Relaxed point defects in CrZr2VN4 (Cm)

Each is one defect in a periodic cell, named by the atoms that it adds and removes. Nearby atoms may have rearranged, and its site needn't be the most stable one. Unless it was free, the lattice is the bulk crystal's, which may come from another functional.

One interstitial H atom (Cr8HN32V8Zr16, net moment 17.5 μB), relaxed in r2SCAN with the lattice free:
65
Lattice="0.529 -6.3463 -5.3512 -0.5282 -6.3464 5.3514 -10.5995 -7.9324 5.3586" pbc="T T T"
Cr 0.518 -6.353 -5.322
N -0.819 -6.354 -3.636
Cr 0.181 -7.949 -2.622
Cr 0.184 -4.76 -2.619
Zr -2.367 -9.518 -1.984
Zr -2.367 -6.359 -1.979
V -5.048 -11.117 -1.326
N -1.073 -11.107 -0.971
N -1.082 -7.939 -0.96
N -1.073 -4.773 -0.969
V -7.73 -12.592 -0.668
N -3.827 -12.686 -0.332
N -3.822 -9.529 -0.331
N -3.824 -6.349 -0.332
Cr -0.015 -9.52 0.024
Cr -0.016 -6.351 0.023
Cr -0.022 -3.186 0.024
N -6.518 -11.108 0.32
Zr -2.563 -11.122 0.668
Zr -2.567 -7.938 0.7
Zr -2.565 -4.758 0.672
N -9.11 -12.7 1.026
Zr -5.263 -12.671 1.343
Zr -5.285 -9.526 1.305
Zr -5.283 -6.353 1.306
N -1.343 -9.531 1.708
N -1.34 -6.347 1.709
N -1.343 -3.181 1.713
Zr -7.98 -14.286 2.132
Zr -7.945 -11.116 2.072
N -4.072 -7.94 2.335
N -4.102 -14.285 2.359
N -4.089 -11.104 2.363
N -4.09 -4.775 2.367
Cr -0.33 -7.936 2.733
Cr -0.336 -4.768 2.735
N -6.721 -15.866 3.066
N -6.721 -12.706 3.066
N -6.719 -9.513 3.077
N -6.722 -6.364 3.079
Zr -2.886 -9.528 3.372
Zr -2.884 -6.353 3.374
N -9.389 -17.429 3.726
N -9.377 -14.288 3.741
N -9.391 -11.138 3.726
V -5.539 -14.286 4.027
V -5.577 -11.109 4.027
V -5.346 -7.94 3.991
N -1.605 -7.942 4.385
H -7.273 -7.938 4.64
V -8.141 -15.858 4.713
V -8.142 -12.713 4.713
V -8.254 -9.634 4.684
N -4.356 -9.539 5.02
N -7.031 -14.286 5.668
N -7.046 -11.118 5.671
N -7.02 -7.939 5.651
Zr -3.101 -7.939 6.038
N -9.633 -15.869 6.377
N -9.631 -12.702 6.374
N -9.639 -9.525 6.378
Zr -5.793 -9.556 6.695
Zr -8.475 -14.285 7.434
Zr -8.476 -11.11 7.421
N -9.905 -14.288 9.095
